Relaxed point defects in Sr9O12NaTl5 (P31m)

Each is one defect in a periodic cell, named by the atoms that it adds and removes. Nearby atoms may have rearranged, and its site needn't be the most stable one. Unless it was free, the lattice is the bulk crystal's, which may come from another functional.

Na in place of one O atom (Na4O35Sr27Tl15, charge -1), loosely relaxed in r2SCAN+rVV10:
81
Lattice="9.3847 5.4183 0 0 10.8365 0 0 0 14.8888" pbc="T T T"
Sr 2.089 3.62 0.027
Sr 2.075 7.227 0.012
Sr 8.358 7.238 0.04
Sr 5.224 9.04 0.027
Sr 2.097 10.831 0.021
Sr 8.356 10.848 0.035
Sr 5.232 12.632 0.021
Sr 8.36 14.439 0.009
O 0.014 3.609 1.519
O 6.254 3.616 1.47
O 3.14 5.423 1.476
O 0.009 7.231 1.513
O 6.253 7.214 1.478
O 3.123 9.031 1.503
O 0.015 10.834 1.498
O 6.244 10.839 1.506
O 3.132 12.637 1.5
Sr 1.045 1.802 3.018
Sr 4.175 3.622 2.974
Sr 1.049 5.415 2.998
Sr 7.29 5.416 2.977
Sr 4.177 7.217 2.972
Sr 1.039 9.028 3.004
Sr 7.287 9.02 3.004
Sr 4.153 10.829 3.005
Sr 7.281 12.653 2.989
O 2.127 3.607 4.405
O 5.204 5.418 4.386
O 2.118 7.21 4.403
O 8.329 7.202 4.385
O 5.189 9.018 4.401
O 2.075 10.828 4.44
O 8.302 10.847 4.352
O 5.18 12.652 4.409
O 8.306 14.453 4.367
Na 3.144 5.402 5.648
Na 9.271 5.39 5.569
Na 6.22 10.832 5.653
Tl 3.167 1.88 5.814
Tl 3.183 8.919 5.82
Tl 9.336 12.627 5.802
Tl 6.237 3.645 5.888
Tl 6.264 7.199 5.884
Tl 9.36 9.034 5.87
Na 2.051 10.773 7.785
Tl 0.249 8.704 8.655
Tl 1.066 5.677 8.834
Tl 7.191 12.342 8.778
Tl 7.491 9.097 8.873
Tl 4.144 3.56 9.01
Tl 7.313 5.538 9.046
Tl 4.122 7.202 9.015
Tl 4.617 10.71 8.984
Tl 0.931 2.232 9.066
O 5.213 5.415 10.542
O 8.349 10.795 10.507
O 2.176 7.217 10.584
O 5.243 8.999 10.606
O 5.253 12.612 10.593
O 8.328 14.601 10.621
O 2.127 3.572 10.679
O 8.362 7.23 10.654
Sr 0.005 7.249 11.818
Sr 3.138 5.404 11.923
Sr 6.271 7.228 11.924
Sr 3.184 8.955 11.94
Sr 6.309 10.818 11.938
Sr 6.274 14.443 11.892
Sr 3.206 1.854 11.97
Sr 0.013 3.657 11.96
Sr 9.342 5.454 11.984
O 1.085 1.796 13.43
O 4.187 3.59 13.442
O 1.039 5.444 13.447
O 7.335 5.424 13.445
O 4.169 7.243 13.439
O 1.076 9.054 13.377
O 4.161 10.828 13.403
O 7.326 12.639 13.432
O 7.318 9.035 13.475
Sr 5.225 5.414 14.882

Na in place of one O atom (Na4O35Sr27Tl15, charge -3), relaxed in r2SCAN+rVV10:
81
Lattice="9.3847 5.4183 0 0 10.8365 0 0 0 14.8888" pbc="T T T"
Sr 2.089 3.648 0.015
Sr 2.071 7.241 0.038
Sr 8.348 7.279 0.006
Sr 5.242 9.07 0.013
Sr 5.238 12.681 0.015
Sr 8.339 14.477 0.01
Sr 2.099 10.867 0.064
O -0.001 0.026 1.494
O 3.134 1.835 1.51
O 0.001 3.637 1.489
O 6.247 3.639 1.485
O 3.13 5.44 1.488
O 6.242 7.253 1.473
O 3.129 9.051 1.509
O 6.244 10.863 1.483
O 9.378 12.67 1.499
Sr 1.041 1.822 2.992
Sr 4.165 3.624 3.01
Sr 1.028 5.426 2.975
Sr 7.275 5.441 2.975
Sr 4.153 7.243 2.987
Sr 1.019 9.049 2.998
Sr 7.281 9.046 2.97
Sr 4.158 10.859 3.016
Sr 7.272 12.672 2.985
O 2.073 7.215 4.349
O 8.33 7.225 4.308
O 8.286 10.844 4.268
O 2.109 3.621 4.382
O 5.171 5.442 4.352
O 5.17 9.065 4.382
O 2.049 10.845 4.391
O 5.208 12.64 4.405
O 8.309 14.491 4.364
Na 3.098 5.423 5.636
Na 9.323 5.456 5.642
Na 6.271 10.83 5.623
Tl 0.053 3.582 5.773
Tl 6.198 7.275 5.796
Tl 9.3 12.619 5.784
Tl 6.211 3.656 5.897
Tl 3.017 8.995 5.87
Tl 3.128 12.576 5.937
Tl 8.686 14.592 8.537
Tl 8.527 9.258 8.596
Tl 5.352 9.473 8.555
Tl 0.829 6.296 8.664
Tl 7.271 6.428 8.706
Tl 4.029 6.636 8.739
Tl 6.795 12.153 8.8
Tl 3.979 3.447 9.022
Na 2.266 9.146 9.016
Tl 1.183 1.579 9.096
O 5.112 5.486 10.544
O 2.216 7.369 10.566
O 8.334 10.958 10.626
O 5.242 12.764 10.593
O 2.185 3.507 10.67
O 8.458 7.213 10.712
O 5.162 9.138 10.799
O 8.421 14.56 10.791
Sr 6.281 3.728 11.821
Sr 6.276 7.291 11.841
Sr 0.044 3.687 11.855
Sr 3.092 5.444 11.873
Sr 0.038 7.289 11.868
Sr 6.293 10.921 11.904
Sr 9.355 5.471 12.042
Sr 3.242 12.695 11.996
Sr 3.203 8.974 12.072
O 4.174 3.638 13.446
O 1.102 1.829 13.476
O 1.058 5.456 13.466
O 7.314 5.481 13.462
O 4.168 7.25 13.476
O 1.084 9.084 13.486
O 7.322 9.068 13.458
O 4.155 10.871 13.482
O 7.314 12.706 13.478
Sr 5.223 5.443 14.873
Sr 8.347 10.875 14.871

Na in place of one O atom (Na4O35Sr27Tl15, charge +2, atomic moments summing to 0.4 μB), relaxed in r2SCAN+rVV10:
81
Lattice="9.3847 5.4183 0 0 10.8365 0 0 0 14.8888" pbc="T T T"
Sr 5.221 12.632 0.049
Sr 2.076 3.617 0.051
Sr 2.076 7.22 0.052
Sr 8.35 7.237 0.055
Sr 5.22 9.044 0.054
Sr 2.084 10.838 0.05
Sr 8.339 10.836 0.062
Sr 8.347 14.435 0.054
O 0.011 3.607 1.522
O 6.257 3.614 1.469
O 3.139 5.418 1.468
O 0.008 7.228 1.523
O 6.257 7.218 1.464
O 3.12 9.038 1.521
O 0.015 10.835 1.52
O 6.233 10.839 1.523
O 3.123 12.634 1.521
Sr 4.194 3.634 2.954
Sr 1.047 5.421 3.024
Sr 7.281 5.419 2.951
Sr 4.195 7.205 2.953
Sr 7.301 9.037 3.015
Sr 7.304 12.635 3.016
Sr 1.051 1.801 3.052
Sr 1.05 9.034 3.057
Sr 4.132 10.835 3.057
O 2.136 3.629 4.418
O 5.235 5.418 4.414
O 2.135 7.203 4.42
O 8.311 7.238 4.406
O 5.215 9.002 4.402
O 5.213 12.669 4.407
O 8.308 14.434 4.404
O 8.355 10.833 4.481
O 2.027 10.833 4.667
Na 9.096 5.418 5.506
Na 3.163 5.418 5.613
Na 6.249 10.834 5.645
Tl 3.299 2.065 5.827
Tl 3.301 8.765 5.832
Tl 0.01 3.6 5.889
Tl 6.286 3.643 5.861
Tl 0 7.234 5.884
Tl 6.284 7.196 5.861
Na 1.937 10.836 7.049
Tl 4.186 3.623 8.966
Tl 1.029 5.415 8.99
Tl 7.298 5.419 8.976
Tl 4.207 7.212 8.978
Tl 0.96 8.852 9.044
Tl 7.31 9.08 8.958
Tl 4.309 10.815 9.042
Tl 7.282 12.622 8.989
Tl 0.936 1.956 9.069
O 2.027 3.575 10.489
O 5.264 5.416 10.502
O 2.037 7.276 10.497
O 8.358 7.253 10.52
O 5.19 9.031 10.509
O 8.368 10.836 10.478
O 5.193 12.633 10.485
O 8.38 14.407 10.485
Sr 3.121 5.418 11.905
Sr 6.265 7.237 11.926
Sr 6.269 10.834 11.945
Sr 6.267 14.435 11.926
Sr 3.17 1.882 12.007
Sr 9.292 5.419 12.01
Sr 3.172 8.958 12.017
Sr 9.368 9.049 11.976
Sr 9.371 12.62 11.972
O 1.058 1.777 13.364
O 4.16 3.607 13.37
O 1.053 5.418 13.42
O 7.322 5.414 13.387
O 4.157 7.229 13.381
O 7.292 9.039 13.425
O 1.052 9.058 13.367
O 4.145 10.841 13.36
O 7.295 12.633 13.419
Sr 5.217 5.416 14.873

Na in place of one Sr atom (Na4O36Sr26Tl15, charge -1), loosely relaxed in r2SCAN+rVV10:
81
Lattice="9.3847 5.4183 0 0 10.8365 0 0 0 14.8888" pbc="T T T"
O 0.004 3.601 1.476
O 3.137 5.419 1.476
O 9.383 5.418 1.476
O 6.247 7.22 1.481
O 3.135 9.022 1.495
O 6.255 10.843 1.474
O 3.128 12.641 1.477
O 9.376 12.647 1.478
O 6.262 14.438 1.469
Sr 1.046 1.804 2.976
Sr 4.167 3.608 2.97
Sr 1.039 5.415 2.966
Sr 7.298 5.42 2.969
Sr 4.169 7.223 2.995
Sr 1.049 9.028 2.984
Sr 7.303 9.032 2.967
Sr 4.167 10.834 2.984
Sr 7.304 12.633 2.977
O 2.084 3.612 4.396
O 5.211 5.413 4.399
O 2.08 7.211 4.406
O 8.341 7.222 4.394
O 5.223 9.032 4.404
O 2.082 10.836 4.408
O 8.344 10.828 4.398
O 5.214 12.635 4.398
O 8.346 14.449 4.395
Na 3.126 5.408 5.598
Na 9.38 5.422 5.595
Na 6.265 10.836 5.598
Tl 3.125 1.809 5.86
Tl 0.002 3.606 5.858
Tl 6.26 7.22 5.858
Tl 3.131 9.022 5.853
Tl 9.377 12.633 5.86
Tl 6.26 14.443 5.851
Tl 1.021 1.848 9.012
Tl 4.161 3.605 8.976
Tl 1.016 5.374 9.005
Tl 7.306 5.427 8.976
Tl 4.179 7.22 8.99
Tl 1.037 9.025 8.974
Tl 7.35 9.027 9.005
Tl 4.173 10.839 8.976
Tl 7.308 12.631 8.981
O 2.087 3.596 10.441
O 8.322 7.238 10.441
O 8.362 10.84 10.44
O 5.239 5.423 10.477
O 2.071 7.25 10.469
O 5.202 9.016 10.469
O 2.116 10.827 10.469
O 5.195 12.657 10.473
O 8.345 14.428 10.477
Sr 0.005 0.049 11.892
Sr 3.086 1.825 11.903
Na 0.007 3.601 11.92
Sr 3.086 5.4 11.892
Sr 6.29 7.253 11.902
Sr 3.137 9.021 11.915
Sr 6.298 10.809 11.896
Sr 9.383 12.59 11.904
Sr 6.26 14.44 11.897
O 1.068 1.754 13.425
O 4.17 3.617 13.374
O 7.302 5.417 13.371
O 1.077 5.464 13.419
O 4.171 7.212 13.385
O 1.041 9.031 13.372
O 7.244 9.035 13.419
O 4.175 10.837 13.376
O 7.298 12.636 13.385
Sr 2.06 3.619 14.835
Sr 8.349 7.246 14.835
Sr 8.36 10.802 14.837
Sr 5.215 5.414 14.874
Sr 2.081 7.22 14.882
Sr 5.22 9.034 14.877
Sr 2.084 10.825 14.883
Sr 5.206 12.635 14.869
Sr 8.353 14.458 14.867

Sr in place of one O atom (Na3O35Sr28Tl15, charge +2), loosely relaxed in r2SCAN+rVV10:
81
Lattice="9.3847 5.4183 0 0 10.8365 0 0 0 14.8888" pbc="T T T"
Sr 5.165 5.451 0.022
Sr 8.29 7.258 0.041
Sr 8.302 10.842 0.032
Sr 5.168 12.649 0.043
Sr 2.031 3.638 0.08
Sr 2.042 7.237 0.061
Sr 5.179 9.057 0.057
Sr 2.039 10.855 0.057
O 3.081 1.81 1.532
O 6.209 3.617 1.457
O 3.092 5.448 1.526
O 9.333 5.425 1.478
O 6.209 7.242 1.51
O 3.094 9.044 1.53
O 9.351 9.033 1.531
O 6.205 10.84 1.507
O 9.342 12.65 1.478
Sr 7.259 5.38 2.915
Sr 0.966 9.024 2.947
Sr 7.27 12.663 2.918
Sr 0.997 1.801 3.022
Sr 4.124 3.624 2.998
Sr 1.02 5.414 3.029
Sr 4.146 7.263 3.05
Sr 7.271 9.03 3.036
Sr 4.131 10.835 3.051
O 8.337 10.861 4.337
O 5.201 5.398 4.412
O 8.289 7.121 4.416
O 1.981 10.808 4.426
O 5.17 12.704 4.391
O 8.28 14.424 4.407
O 2.081 3.551 4.522
O 2.023 7.251 4.453
O 5.234 9.062 4.469
Na 6.468 11.248 5.479
Na 9.313 16.203 5.615
Na 3.097 5.413 5.664
Tl 6.461 6.773 5.811
Tl 3.103 1.792 5.895
Tl 2.509 9.046 5.926
Tl 9.347 9.026 5.931
Tl 9.274 12.584 5.866
Tl 6.243 14.382 5.856
Tl 5.298 9.165 6.771
Tl 4.097 3.727 9.007
Tl 7.25 5.448 9.007
Tl 1.082 5.484 8.994
Tl 7.571 9.051 9.023
Tl 7.455 12.729 8.951
Tl 1.02 1.796 9.062
Tl 4.096 7.274 9.085
Tl 0.954 9.144 9.066
Sr 4.2 11.013 9.07
O 2.039 3.631 10.516
O 5.144 5.482 10.498
O 2.066 7.268 10.512
O 5.041 9.183 10.453
O 8.377 10.877 10.499
O 5.051 12.677 10.49
O 8.328 7.242 10.551
O 8.27 14.474 10.557
Sr 6.187 3.632 11.919
Sr 6.202 7.298 11.908
Sr 6.237 10.876 11.943
Sr 3.07 5.448 11.955
Sr 9.258 5.445 12.014
Sr 3.106 8.997 12.036
Sr 9.36 9.068 11.972
Sr 9.356 12.671 11.952
Sr 3.094 1.931 12.064
O 0.999 1.812 13.415
O 4.11 3.643 13.424
O 1.012 5.442 13.436
O 7.239 5.461 13.379
O 4.121 7.261 13.401
O 1.007 9.076 13.396
O 7.244 9.062 13.398
O 4.103 10.87 13.379
O 7.247 12.666 13.398
Sr 8.292 14.458 14.877

Sr in place of one O atom (Na3O35Sr28Tl15, charge +4), loosely relaxed in r2SCAN+rVV10:
81
Lattice="9.3847 5.4183 0 0 10.8365 0 0 0 14.8888" pbc="T T T"
Sr 5.175 5.449 0.041
Sr 8.294 14.449 0.015
Sr 2.036 3.641 0.103
Sr 2.046 7.226 0.08
Sr 8.292 7.261 0.068
Sr 5.194 9.053 0.095
Sr 8.301 10.837 0.059
Sr 2.043 10.855 0.062
Sr 5.177 12.647 0.074
O 3.085 1.818 1.539
O 6.223 3.612 1.494
O 3.096 5.445 1.543
O 9.336 5.426 1.493
O 6.226 7.245 1.546
O 3.096 9.039 1.532
O 6.229 10.842 1.549
O 9.343 12.637 1.506
O 9.352 9.042 1.563
Sr 7.273 5.386 2.944
Sr 0.976 9.027 2.945
Sr 7.279 12.666 2.95
Sr 1.011 1.802 3.031
Sr 4.13 3.631 3.016
Sr 1.032 5.415 3.057
Sr 4.148 7.26 3.052
Sr 7.287 9.043 3.079
Sr 4.136 10.843 3.053
O 5.219 5.414 4.447
O 1.994 10.804 4.448
O 5.171 12.712 4.421
O 8.3 7.147 4.473
O 2.01 7.258 4.482
O 5.221 9.062 4.458
O 8.418 10.856 4.549
O 8.299 14.395 4.462
O 2.079 3.555 4.561
Na 6.508 11.359 5.58
Na 9.317 16.208 5.613
Na 3.112 5.429 5.692
Tl 6.444 6.813 5.83
Tl 2.537 9.056 5.897
Tl 3.144 12.63 5.896
Tl 9.313 12.661 5.909
Tl 6.221 14.42 5.877
Tl 0.032 3.562 5.962
Tl 5.285 9.225 6.707
Tl 4.104 3.746 8.978
Tl 7.258 5.442 8.962
Tl 1.01 5.453 9.002
Sr 4.188 11.012 9.024
Tl 7.276 12.65 9.004
Tl 0.994 1.911 9.114
Tl 4.1 7.259 9.055
Tl 0.958 8.982 9.093
Tl 7.422 9.088 9.067
O 4.986 9.209 10.429
O 8.306 14.386 10.432
O 2.003 3.602 10.501
O 5.191 5.47 10.462
O 2.016 7.291 10.493
O 8.378 7.264 10.493
O 8.329 10.868 10.499
O 5.035 12.662 10.473
Sr 6.2 3.621 11.919
Sr 3.073 5.446 11.949
Sr 6.211 7.287 11.917
Sr 9.226 5.433 12.034
Sr 9.341 9.075 12.009
Sr 6.207 10.866 11.983
Sr 9.333 12.637 11.988
Sr 3.118 1.952 12.11
Sr 3.122 8.96 12.091
O 0.993 1.788 13.378
O 4.126 3.65 13.416
O 1.027 5.436 13.435
O 7.251 5.453 13.358
O 4.137 7.246 13.393
O 0.993 9.081 13.363
O 7.234 9.051 13.402
O 4.09 10.867 13.377
O 7.235 12.67 13.4

Sr in place of one O atom (Na3O35Sr28Tl15, charge +3, atomic moments summing to 0.4 μB), loosely relaxed in r2SCAN+rVV10:
81
Lattice="9.3847 5.4183 0 0 10.8365 0 0 0 14.8888" pbc="T T T"
Sr 5.169 5.448 0.033
Sr 8.295 14.453 0.009
Sr 2.036 3.639 0.094
Sr 2.047 7.229 0.075
Sr 8.294 7.259 0.06
Sr 5.189 9.051 0.084
Sr 8.303 10.838 0.056
Sr 2.042 10.853 0.067
Sr 5.175 12.648 0.067
O 3.085 1.812 1.542
O 6.217 3.618 1.482
O 3.096 5.442 1.539
O 9.337 5.427 1.492
O 6.219 7.241 1.533
O 3.097 9.043 1.535
O 6.216 10.84 1.537
O 9.345 12.643 1.5
O 9.353 9.037 1.554
Sr 7.269 5.386 2.936
Sr 0.973 9.029 2.948
Sr 7.275 12.665 2.941
Sr 1.008 1.803 3.035
Sr 4.13 3.624 3.012
Sr 1.025 5.413 3.043
Sr 4.144 7.259 3.046
Sr 7.28 9.042 3.064
Sr 4.135 10.841 3.062
O 5.212 5.409 4.434
O 1.988 10.806 4.448
O 8.371 10.868 4.448
O 5.172 12.71 4.415
O 8.291 14.416 4.44
O 2.084 3.558 4.546
O 8.292 7.139 4.451
O 2.018 7.25 4.461
O 5.221 9.045 4.466
Na 9.313 5.382 5.623
Na 6.513 11.362 5.579
Na 3.106 5.425 5.679
Tl 6.44 6.818 5.818
Tl 2.533 9.038 5.899
Tl 9.377 9.02 5.947
Tl 3.13 12.635 5.898
Tl 9.304 12.631 5.89
Tl 6.232 14.423 5.869
Tl 5.288 9.233 6.728
Tl 4.096 3.734 8.994
Tl 7.254 5.442 8.995
Tl 1.034 5.46 9.009
Tl 7.321 12.675 9.01
Tl 0.996 1.862 9.087
Tl 4.099 7.262 9.072
Tl 0.949 9.038 9.084
Tl 7.462 9.064 9.069
Sr 4.164 10.998 9.074
O 5.031 9.184 10.45
O 2.026 3.615 10.514
O 5.168 5.472 10.481
O 2.041 7.279 10.51
O 8.349 7.251 10.533
O 8.346 10.868 10.511
O 5.061 12.663 10.48
O 8.284 14.419 10.498
Sr 6.196 3.627 11.931
Sr 6.209 7.283 11.924
Sr 3.073 5.445 11.959
Sr 9.251 5.435 12.027
Sr 9.355 9.066 11.999
Sr 6.223 10.867 11.98
Sr 9.344 12.65 11.98
Sr 3.106 1.933 12.089
Sr 3.113 8.98 12.069
O 1 1.799 13.406
O 4.119 3.641 13.423
O 1.02 5.437 13.442
O 7.25 5.452 13.376
O 4.129 7.253 13.403
O 1.002 9.073 13.391
O 7.243 9.053 13.408
O 4.1 10.866 13.389
O 7.243 12.667 13.408

Sr in place of one O atom (Na3O35Sr28Tl15, charge +1, atomic moments summing to 0.5 μB), relaxed in r2SCAN+rVV10:
81
Lattice="9.3847 5.4183 0 0 10.8365 0 0 0 14.8888" pbc="T T T"
Sr 5.16 5.461 0.034
Sr 8.286 7.264 0.047
Sr 8.297 10.849 0.036
Sr 2.04 10.863 0.049
Sr 5.164 12.663 0.04
Sr 8.286 14.467 0.005
Sr 2.033 3.652 0.07
Sr 2.049 7.244 0.07
Sr 5.175 9.058 0.066
O 3.074 1.837 1.496
O 6.212 3.64 1.459
O 9.331 5.431 1.476
O 3.09 5.466 1.526
O 6.209 7.243 1.508
O 9.357 9.047 1.51
O 3.085 9.05 1.517
O 6.205 10.859 1.473
O 9.345 12.661 1.478
Sr 7.262 12.669 2.918
Sr 1.006 1.82 3.009
Sr 4.124 3.654 2.999
Sr 1.02 5.427 3.033
Sr 7.255 5.409 2.961
Sr 0.974 9.033 2.958
Sr 7.275 9.04 3.037
Sr 4.112 10.869 3.017
Sr 4.169 7.291 3.11
O 8.325 10.874 4.331
O 5.153 12.714 4.348
O 5.18 5.39 4.432
O 8.34 7.189 4.387
O 5.228 9.187 4.352
O 1.987 10.825 4.418
O 8.289 14.42 4.389
O 2.072 3.58 4.502
O 2.015 7.262 4.467
Na 6.405 11.223 5.469
Na 9.348 16.225 5.587
Na 3.11 5.435 5.674
Tl 3.111 1.804 5.881
Tl 9.329 9.003 5.905
Tl 9.258 12.574 5.863
Tl 6.235 14.333 5.867
Tl 6.632 6.528 6.009
Tl 2.484 9.069 5.974
Tl 5.321 8.987 6.626
Tl 7.479 12.734 8.937
Tl 0.988 1.799 9.046
Tl 4.095 3.708 9.01
Tl 1.07 5.495 9.005
Tl 7.546 9.076 8.983
Sr 4.28 10.952 8.999
Tl 7.26 5.419 9.076
Tl 4.074 7.231 9.075
Tl 0.973 9.163 9.095
O 5.052 9.161 10.449
O 2.032 3.63 10.52
O 5.125 5.455 10.549
O 8.373 10.88 10.514
O 5.04 12.653 10.471
O 8.319 7.232 10.571
O 2.032 7.268 10.554
O 8.287 14.472 10.607
Sr 6.182 3.623 11.925
Sr 6.196 7.293 11.905
Sr 6.235 10.875 11.938
Sr 3.09 1.923 12.043
Sr 3.057 5.448 11.964
Sr 9.254 5.448 12.031
Sr 3.104 8.995 12.029
Sr 9.351 9.065 11.961
Sr 9.348 12.67 11.97
O 1 1.818 13.414
O 4.106 3.638 13.417
O 1.003 5.441 13.444
O 7.233 5.46 13.392
O 4.119 7.265 13.405
O 1.01 9.082 13.411
O 7.238 9.063 13.4
O 4.102 10.871 13.374
O 7.234 12.665 13.406

Sr in place of one Na atom (Na2O36Sr28Tl15, charge +1), loosely relaxed in r2SCAN+rVV10:
81
Lattice="9.3847 5.4183 0 0 10.8365 0 0 0 14.8888" pbc="T T T"
O 0.002 0.005 1.459
O 3.137 5.418 1.461
O 6.255 7.228 1.481
O 3.138 9.033 1.478
O 9.379 9.02 1.482
O 6.259 10.839 1.51
O 3.128 12.636 1.474
O 9.368 12.643 1.478
O 6.263 14.436 1.48
Sr 1.059 1.816 2.944
Sr 7.284 5.417 2.939
Sr 1.052 9.016 2.936
Sr 4.169 3.609 2.967
Sr 1.05 5.42 2.961
Sr 4.169 7.218 2.973
Sr 7.3 9.023 2.991
Sr 4.163 10.841 2.99
Sr 7.302 12.646 2.998
O 2.086 3.619 4.403
O 5.209 5.41 4.403
O 2.086 7.218 4.404
O 8.386 7.153 4.439
O 5.207 9.026 4.419
O 2.007 10.829 4.443
O 8.354 10.83 4.419
O 5.209 12.645 4.422
O 8.381 14.512 4.439
Na 3.128 5.418 5.594
Na 6.261 10.834 5.625
Sr 9.384 16.249 5.833
Tl 3.152 1.855 5.858
Tl 6.201 3.606 5.864
Tl 0.032 3.657 5.866
Tl 0.027 7.169 5.864
Tl 6.198 7.221 5.853
Tl 3.158 8.976 5.865
Tl 4.174 3.607 8.944
Tl 1.037 5.415 8.946
Tl 7.299 9.034 8.949
Tl 4.174 10.835 8.95
Tl 1.051 1.82 8.99
Tl 7.289 5.417 8.987
Tl 4.176 7.234 8.953
Tl 1.049 9.022 8.987
Tl 7.299 12.642 8.954
O 2.07 3.58 10.438
O 5.26 5.416 10.437
O 8.33 7.243 10.45
O 2.06 7.264 10.434
O 5.205 9.012 10.446
O 2.107 10.837 10.448
O 8.373 10.836 10.442
O 5.197 12.67 10.441
O 8.337 14.437 10.45
Sr 3.129 5.422 11.868
Sr 6.254 7.231 11.896
Sr 3.133 9.032 11.892
Sr 9.382 9.032 11.894
Sr 0.005 10.836 11.896
Sr 6.26 10.842 11.882
Sr 3.13 12.637 11.897
Sr 9.374 12.641 11.895
Sr 6.263 14.436 11.897
O 1.041 1.807 13.371
O 4.167 3.621 13.36
O 1.052 5.419 13.36
O 7.301 5.419 13.361
O 4.165 7.219 13.37
O 1.045 9.028 13.366
O 7.297 9.038 13.365
O 4.181 10.834 13.367
O 7.298 12.634 13.378
Sr 2.089 3.622 14.866
Sr 5.217 5.413 14.864
Sr 2.082 7.217 14.872
Sr 8.333 7.224 14.867
Sr 5.227 9.042 14.881
Sr 2.088 10.832 14.868
Sr 8.337 10.827 14.883
Sr 5.213 12.633 14.881
Sr 8.344 14.456 14.866

Sr in place of one Tl atom (Na3O36Sr28Tl14, charge +1), relaxed in r2SCAN+rVV10:
81
Lattice="9.3847 5.4183 0 0 10.8365 0 0 0 14.8888" pbc="T T T"
Sr 5.21 5.42 0.006
Sr 5.216 12.644 0.007
Sr 8.337 14.449 0.007
O 3.129 1.815 1.485
O 0.001 3.608 1.481
O 6.254 3.614 1.507
O 3.12 5.413 1.486
O 9.384 5.426 1.481
O 6.265 7.218 1.488
O 3.128 9.028 1.462
O 6.262 10.825 1.481
O 9.38 12.639 1.483
Sr 1.059 1.801 2.969
Sr 4.161 3.618 3.009
Sr 1.035 5.43 2.97
Sr 7.312 5.419 3.009
Sr 4.169 7.23 2.972
Sr 1.05 9.031 2.973
Sr 7.293 9.019 2.973
Sr 4.164 10.83 2.971
Sr 7.296 12.63 3.001
O 5.222 5.433 4.418
O 2.081 7.228 4.397
O 5.208 9.025 4.397
O 2.091 10.833 4.4
O 5.194 12.639 4.415
O 8.352 14.425 4.418
O 2.019 3.645 4.514
O 8.402 7.259 4.518
O 8.349 10.765 4.515
Na 3.17 5.476 5.609
Na 0.031 10.763 5.61
Na 6.182 10.841 5.608
Tl 3.129 9.026 5.849
Sr -0.001 3.609 5.876
Tl 6.215 7.218 5.852
Tl 0.017 7.259 5.858
Tl 3.152 12.606 5.856
Tl 6.258 14.444 5.876
Tl 4.192 7.212 8.926
Tl 1.016 9.023 8.925
Tl 4.176 10.866 8.927
Tl 1.03 1.812 8.99
Tl 4.176 3.612 8.961
Tl 1.047 5.404 8.991
Tl 7.296 5.411 8.96
Tl 7.307 9.036 8.996
Tl 7.297 12.649 8.957
O 5.243 5.421 10.448
O 2.044 7.203 10.4
O 5.254 9.011 10.408
O 2.085 10.889 10.401
O 8.33 14.425 10.45
O 2.062 3.586 10.461
O 8.333 7.259 10.461
O 8.38 10.833 10.457
O 5.198 12.67 10.45
Sr 3.133 1.81 11.906
Sr 3.13 5.41 11.889
Sr 9.378 5.414 11.891
Sr 6.261 7.221 11.906
Sr 3.126 9.033 11.858
Sr 9.383 9.034 11.923
Sr 6.261 10.844 11.888
Sr 9.378 12.642 11.903
Sr 6.258 14.446 11.899
O 4.16 7.228 13.345
O 1.04 1.798 13.372
O 4.174 3.619 13.376
O 1.051 5.422 13.373
O 7.303 5.414 13.376
O 1.051 9.035 13.354
O 7.291 9.039 13.374
O 4.176 10.826 13.352
O 7.295 12.639 13.377
Sr 2.091 3.615 14.883
Sr 2.093 7.223 14.869
Sr 8.34 7.221 14.882
Sr 5.209 9.023 14.869
Sr 2.088 10.836 14.87
Sr 8.341 10.837 14.886

Tl in place of one O atom (Na3O35Sr27Tl16, charge +1), loosely relaxed in r2SCAN+rVV10:
81
Lattice="9.3847 5.4183 0 0 10.8365 0 0 0 14.8888" pbc="T T T"
Sr 2.068 3.614 0.049
Sr 5.204 5.405 0.032
Sr 8.331 7.225 0.042
Sr 5.215 9.028 0.037
Sr 2.074 10.835 0.039
Sr 8.316 10.826 0.025
Sr 5.212 12.628 0.04
Sr 8.325 14.433 0.037
Sr 2.068 7.202 0.058
O 3.126 5.403 1.499
O 9.37 5.409 1.492
O 6.252 7.211 1.488
O 3.125 9.023 1.491
O 9.376 9.018 1.495
O 6.244 10.824 1.492
O 3.122 12.638 1.499
O 9.376 12.632 1.498
O 6.251 14.434 1.497
Sr 1.037 1.79 3.006
Sr 4.177 3.603 3.022
Sr 1.046 5.404 3.005
Sr 7.292 5.403 3.024
Sr 4.172 7.212 3.019
Sr 1.046 9.025 3.013
Sr 7.293 9.004 3
Sr 4.167 10.824 3.012
Sr 7.305 12.63 3.009
O 2.069 3.593 4.446
O 5.217 5.403 4.442
O 2.088 7.212 4.425
O 8.344 7.217 4.439
O 5.213 9.014 4.422
O 2.083 10.838 4.431
O 8.369 10.786 4.402
O 5.219 12.631 4.41
O 8.353 14.427 4.422
Na 6.329 10.805 5.525
Na 3.139 5.398 5.648
Na 9.372 16.23 5.62
Tl 0.045 7.187 5.833
Tl 9.381 9.009 5.846
Tl 3.131 12.633 5.835
Tl 6.238 7.212 5.888
Tl 3.141 9.039 5.88
Tl 6.283 14.422 5.892
Tl 5.033 11.324 8.231
Tl 7.588 12.558 8.825
Tl 0.701 2.182 8.857
Tl 4.16 3.657 8.973
Tl 7.247 5.397 9.017
Tl 1.11 5.459 8.985
Tl 4.133 7.311 8.981
Tl 0.619 8.774 8.993
Tl 7.159 9.037 9.009
Tl 2.568 10.806 9.401
O 5.166 12.693 10.39
O 2.007 3.567 10.486
O 5.21 5.412 10.497
O 2.004 7.238 10.511
O 8.319 7.254 10.51
O 5.165 8.962 10.511
O 8.345 10.811 10.452
O 8.328 14.515 10.655
Sr 6.194 10.841 11.843
Sr 3.097 5.412 11.91
Sr 6.246 7.208 11.933
Sr 6.243 14.424 11.901
Sr 3.158 1.912 12.009
Sr 9.312 5.438 12.01
Sr 3.151 8.913 12.032
Sr 9.343 9.047 11.954
Sr 9.336 12.628 11.974
O 4.12 10.838 13.341
O 1.056 1.803 13.386
O 4.148 3.611 13.391
O 1.037 5.414 13.412
O 7.298 5.411 13.41
O 4.147 7.201 13.406
O 1.045 9.038 13.402
O 7.263 9.034 13.397
O 7.253 12.616 13.401
